Relaxed crystal structures

Li2GaAlGe2 (P-4m2), relaxed in r2SCAN:
{"group": "P-4m2", "cell": {"a": 4.218, "c": 5.954}, "sites": [["Al", "1a", 0, 0, 0], ["Ga", "1c", 0.5, 0.5, 0.5], ["Ge", "2g", 0, 0.5, 0.249], ["Li", "1b", 0.5, 0.5, 0], ["Li", "1d", 0, 0, 0.5]]}

LiGa4Al12As16 (I-43m), relaxed in r2SCAN:
{"group": "I-43m", "cell": {"a": 11.399}, "sites": [["Li", "2a", 0, 0, 0], ["Ga", "8c", 0.2528, 0.2528, 0.2528], ["Al", "12e", 0.2543, 0, 0], ["Al", "12d", 0.25, 0.5, 0], ["As", "8c", 0.1262, 0.1262, 0.1262], ["As", "24g", 0.3752, 0.3752, 0.1234]]}

Ga4Al12GeAs15 (R3m), relaxed in r2SCAN:
{"group": "R3m", "cell": {"a": 16.069, "c": 9.845}, "sites": [["Ge", "3a", 0, 0, -0.0011], ["Ga", "3a", 0, 0, 0.2448], ["Ga", "9b", 0.8336, 0.1664, 0.9163], ["Al", "9b", 0.0831, 0.9169, 0.9167], ["Al", "9b", 0.9167, 0.0833, 0.5838], ["Al", "18c", 0.0001, 0.2495, 0.25], ["As", "9b", 0.9167, 0.0833, 0.3344], ["As", "9b", 0.0835, 0.9165, 0.6663], ["As", "9b", 0.1667, 0.8333, 0.3329], ["As", "18c", 0.7493, -0.0003, 0.0001]]}

Ga7Al9SiAs15 (R3m), relaxed in r2SCAN:
{"group": "R3m", "cell": {"a": 16.042, "c": 9.827}, "sites": [["Si", "3a", 0, 0, -0.0003], ["Ga", "3a", 0, 0, 0.2436], ["Ga", "9b", 0.8337, 0.1663, 0.917], ["Ga", "9b", 0.0812, 0.9188, 0.9182], ["Al", "9b", 0.9167, 0.0833, 0.5842], ["Al", "18c", -0.0002, 0.2493, 0.2495], ["As", "9b", 0.9169, 0.0831, 0.3341], ["As", "9b", 0.0835, 0.9165, 0.6674], ["As", "9b", 0.1666, 0.8334, 0.3331], ["As", "18c", 0.7498, -0.0007, -0.0006]]}

Ga4Al12SiAs15 (I-43m), relaxed in r2SCAN:
{"group": "I-43m", "cell": {"a": 11.349}, "sites": [["Si", "2a", 0, 0, 0], ["Ga", "8c", 0.122, 0.122, 0.122], ["Al", "24g", 0.1247, 0.1247, 0.6259], ["As", "24g", 0.25, 0.25, 0.0008], ["As", "6b", 0, 0.5, 0.5]]}

Ga8Al7Ge2SiAs14 (Fmm2), relaxed in r2SCAN:
{"group": "Fmm2", "cell": {"a": 16.025, "b": 16.047, "c": 11.334}, "sites": [["Si", "4a", 0, 0, -0.0025], ["Ge", "8d", 0.1227, 0, 0.1181], ["Ga", "8d", 0.2482, 0, -0.0046], ["Ga", "16e", 0.1233, 0.1235, 0.243], ["Al", "8c", 0, 0.2485, -0.0013], ["Al", "16e", 0.1267, 0.1234, 0.7464], ["Al", "4a", 0, 0, 0.4942], ["Ga", "8b", 0.25, 0.25, -0.0033], ["As", "8c", 0, 0.1215, 0.873], ["As", "8d", 0.1256, 0, 0.6195], ["As", "8c", 0, 0.1272, 0.3723], ["As", "16e", 0.1249, 0.2511, 0.1229], ["As", "16e", 0.2518, 0.1251, 0.8704]]}

Ga8Al7Ge2SiAs14 (Cm), relaxed in r2SCAN:
{"group": "Cm", "cell": {"a": 11.321, "b": 16.066, "c": 9.82, "beta": 125.19}, "sites": [["Ge", "2a", 0.002, 0, 0.002], ["Si", "2a", 0.2443, 0, 0.2506], ["Ge", "2a", 0.9937, 0, 0.7475], ["Ga", "2a", 0.2433, 0, 0.4949], ["Ga", "2a", 0.7445, 0, 0.5013], ["Ga", "4b", 0.3645, 0.1224, 0.2472], ["Ga", "4b", 0.1193, 0.1242, 0.7522], ["Ga", "4b", 0.2452, 0.2501, 0.4993], ["Al", "4b", 0.997, 0.2492, 0.0001], ["Al", "4b", 0.8717, 0.1239, 0.2533], ["Al", "4b", 0.6184, 0.1235, 0.7464], ["Al", "2a", 0.4928, 0, -0.0008], ["As", "4b", 0.8702, 0.1237, 0.0001], ["As", "4b", 0.3708, 0.1265, 0.0005], ["As", "2a", 0.7436, 0, 0.2497], ["As", "2a", 0.4929, 0, 0.7487], ["As", "4b", 0.2464, 0.2506, 0.2496], ["As", "4b", 0.9962, 0.2511, 0.7497], ["As", "4b", 0.1213, 0.125, 0.5024], ["As", "4b", 0.6172, 0.1252, 0.4962]]}
